Relaxed crystal structures

OsRe3O8 (Immm), relaxed in r2SCAN:
{"group": "Immm", "cell": {"a": 5.483, "b": 6.847, "c": 6.888}, "sites": [["Re", "2a", 0, 0, 0], ["Re", "4f", 0.2735, 0.5, 0], ["Os", "2b", 0, 0.5, 0.5], ["O", "4i", 0, 0, 0.2767], ["O", "4j", 0.5, 0, 0.3041], ["O", "8n", 0.2506, 0.2164, 0]]}

TiTa3O8 (Immm), relaxed in r2SCAN:
{"group": "Immm", "cell": {"a": 5.98, "b": 6.771, "c": 6.841}, "sites": [["Ta", "2a", 0, 0, 0], ["Ta", "4f", 0.2356, 0.5, 0], ["Ti", "2b", 0, 0.5, 0.5], ["O", "4i", 0, 0, 0.2967], ["O", "4j", 0.5, 0, 0.2868], ["O", "8n", 0.2407, 0.2044, 0]]}

TiTa3O8 (Immm), relaxed in PBEsol:
{"group": "Immm", "cell": {"a": 5.858, "b": 6.799, "c": 6.871}, "sites": [["Ta", "2a", 0, 0, 0], ["Ta", "4f", 0.2456, 0.5, 0], ["Ti", "2b", 0, 0.5, 0.5], ["O", "4i", 0, 0, 0.2925], ["O", "4j", 0.5, 0, 0.2915], ["O", "8n", 0.2469, 0.2057, 0]]}

Os3ReO8 (Immm), relaxed in r2SCAN:
{"group": "Immm", "cell": {"a": 6.332, "b": 6.419, "c": 6.385}, "sites": [["Os", "2a", 0, 0, 0], ["Os", "4f", 0.2509, 0.5, 0], ["Re", "2b", 0, 0.5, 0.5], ["O", "4i", 0, 0, 0.3051], ["O", "4j", 0.5, 0, 0.3069], ["O", "8n", 0.2535, 0.1948, 0]]}

Ir3TaO8 (Immm), relaxed in r2SCAN:
{"group": "Immm", "cell": {"a": 6.254, "b": 6.556, "c": 6.439}, "sites": [["Ir", "2a", 0, 0, 0], ["Ir", "4f", 0.2511, 0.5, 0], ["Ta", "2b", 0, 0.5, 0.5], ["O", "4i", 0, 0, 0.3056], ["O", "4j", 0.5, 0, 0.3078], ["O", "8n", 0.2572, 0.1952, 0]]}

Rh3WO8 (Immm), relaxed in r2SCAN:
{"group": "Immm", "cell": {"a": 6.114, "b": 6.534, "c": 6.437}, "sites": [["Rh", "2a", 0, 0, 0], ["Rh", "4f", 0.2518, 0.5, 0], ["W", "2b", 0, 0.5, 0.5], ["O", "4i", 0, 0, 0.3036], ["O", "4j", 0.5, 0, 0.2994], ["O", "8n", 0.2641, 0.1936, 0]]}

Ir3WO8 (Immm), relaxed in r2SCAN:
{"group": "Immm", "cell": {"a": 6.297, "b": 6.474, "c": 6.392}, "sites": [["Ir", "2a", 0, 0, 0], ["Ir", "4f", 0.2515, 0.5, 0], ["W", "2b", 0, 0.5, 0.5], ["O", "4i", 0, 0, 0.3067], ["O", "4j", 0.5, 0, 0.3044], ["O", "8n", 0.259, 0.1909, 0]]}

CuIr3O8 (Immm), relaxed in r2SCAN:
{"group": "Immm", "cell": {"a": 6.281, "b": 6.307, "c": 6.332}, "sites": [["Ir", "2a", 0, 0, 0], ["Ir", "4f", 0.2459, 0.5, 0], ["Cu", "2b", 0, 0.5, 0.5], ["O", "4i", 0, 0, 0.3081], ["O", "4j", 0.5, 0, 0.3082], ["O", "8n", 0.2431, 0.1968, 0]]}

Ir3MoO8 (Immm), relaxed in r2SCAN:
{"group": "Immm", "cell": {"a": 6.316, "b": 6.434, "c": 6.374}, "sites": [["Ir", "2a", 0, 0, 0], ["Ir", "4f", 0.2506, 0.5, 0], ["Mo", "2b", 0, 0.5, 0.5], ["O", "4i", 0, 0, 0.307], ["O", "4j", 0.5, 0, 0.307], ["O", "8n", 0.2538, 0.1913, 0]]}

Ir3SbO8 (Immm), relaxed in r2SCAN:
{"group": "Immm", "cell": {"a": 6.34, "b": 6.495, "c": 6.386}, "sites": [["Ir", "2a", 0, 0, 0], ["Ir", "4f", 0.2539, 0.5, 0], ["Sb", "2b", 0, 0.5, 0.5], ["O", "4i", 0, 0, 0.3061], ["O", "4j", 0.5, 0, 0.309], ["O", "8n", 0.2519, 0.1914, 0]]}

Os3TaO8 (Immm), relaxed in r2SCAN:
{"group": "Immm", "cell": {"a": 5.744, "b": 6.836, "c": 6.731}, "sites": [["Os", "2a", 0, 0, 0], ["Os", "4f", 0.2712, 0.5, 0], ["Ta", "2b", 0, 0.5, 0.5], ["O", "4i", 0, 0, 0.2817], ["O", "4j", 0.5, 0, 0.3071], ["O", "8n", 0.2612, 0.2061, 0]]}

TiOs3O8 (Immm), relaxed in r2SCAN:
{"group": "Immm", "cell": {"a": 5.702, "b": 6.674, "c": 6.737}, "sites": [["Os", "2a", 0, 0, 0], ["Os", "4f", 0.2704, 0.5, 0], ["Ti", "2b", 0, 0.5, 0.5], ["O", "4i", 0, 0, 0.2806], ["O", "4j", 0.5, 0, 0.3123], ["O", "8n", 0.2612, 0.2038, 0]]}

Ru3WO8 (Immm), relaxed in r2SCAN:
{"group": "Immm", "cell": {"a": 5.911, "b": 6.678, "c": 6.546}, "sites": [["Ru", "2a", 0, 0, 0], ["Ru", "4f", 0.2611, 0.5, 0], ["W", "2b", 0, 0.5, 0.5], ["O", "4i", 0, 0, 0.2913], ["O", "4j", 0.5, 0, 0.2989], ["O", "8n", 0.2666, 0.1997, 0]]}

MnIr3O8 (Immm), relaxed in r2SCAN:
{"group": "Immm", "cell": {"a": 6.176, "b": 6.324, "c": 6.327}, "sites": [["Ir", "2a", 0, 0, 0], ["Ir", "4f", 0.251, 0.5, 0], ["Mn", "2b", 0, 0.5, 0.5], ["O", "4i", 0, 0, 0.3051], ["O", "4j", 0.5, 0, 0.3025], ["O", "8n", 0.2581, 0.1904, 0]]}

TiIr3O8 (P2), relaxed in PBEsol:
{"group": "P2", "cell": {"a": 4.36, "b": 5.575, "c": 5.12, "beta": 89.71}, "sites": [["Ti", "1a", 0, 0.165, 0], ["Ir", "1b", 0, 0.8811, 0.5], ["Ir", "1c", 0.5, 0.6611, 0], ["Ir", "1d", 0.5, 0.3799, 0.5], ["O", "2e", 0.2594, 0.3997, 0.1678], ["O", "2e", 0.2411, 0.1371, 0.6732], ["O", "2e", 0.7387, 0.6345, 0.331], ["O", "2e", 0.7628, 0.9031, 0.8363]]}

TiOs3O8 (P2), relaxed in PBEsol:
{"group": "P2", "cell": {"a": 4.688, "b": 5.586, "c": 4.664, "beta": 90.29}, "sites": [["Ti", "1a", 0, 0.155, 0], ["Os", "1b", 0, 0.9309, 0.5], ["Os", "1c", 0.5, 0.6602, 0], ["Os", "1d", 0.5, 0.4288, 0.5], ["O", "2e", 0.2441, 0.4111, 0.1668], ["O", "2e", 0.2513, 0.1856, 0.6609], ["O", "2e", 0.755, 0.6825, 0.3376], ["O", "2e", 0.7416, 0.9137, 0.8435]]}

Rh3WO8 (P2), relaxed in PBEsol:
{"group": "P2", "cell": {"a": 4.4, "b": 5.601, "c": 5.061, "beta": 90.72}, "sites": [["W", "1a", 0, 0.165, 0], ["Rh", "1b", 0, 0.873, 0.5], ["Rh", "1c", 0.5, 0.6676, 0], ["Rh", "1d", 0.5, 0.3886, 0.5], ["O", "2e", 0.2592, 0.4008, 0.1603], ["O", "2e", 0.2312, 0.144, 0.6816], ["O", "2e", 0.7432, 0.6322, 0.3282], ["O", "2e", 0.7594, 0.9123, 0.8346]]}

TiIr3O8 (P2), relaxed in r2SCAN:
{"group": "P2", "cell": {"a": 4.382, "b": 5.574, "c": 5.158, "beta": 89.59}, "sites": [["Ti", "1a", 0, 0.165, 0], ["Ir", "1b", 0, 0.8734, 0.5], ["Ir", "1c", 0.5, 0.6586, 0], ["Ir", "1d", 0.5, 0.3727, 0.5], ["O", "2e", 0.2619, 0.394, 0.1665], ["O", "2e", 0.2394, 0.1292, 0.6747], ["O", "2e", 0.7355, 0.6294, 0.3315], ["O", "2e", 0.7677, 0.897, 0.837]]}
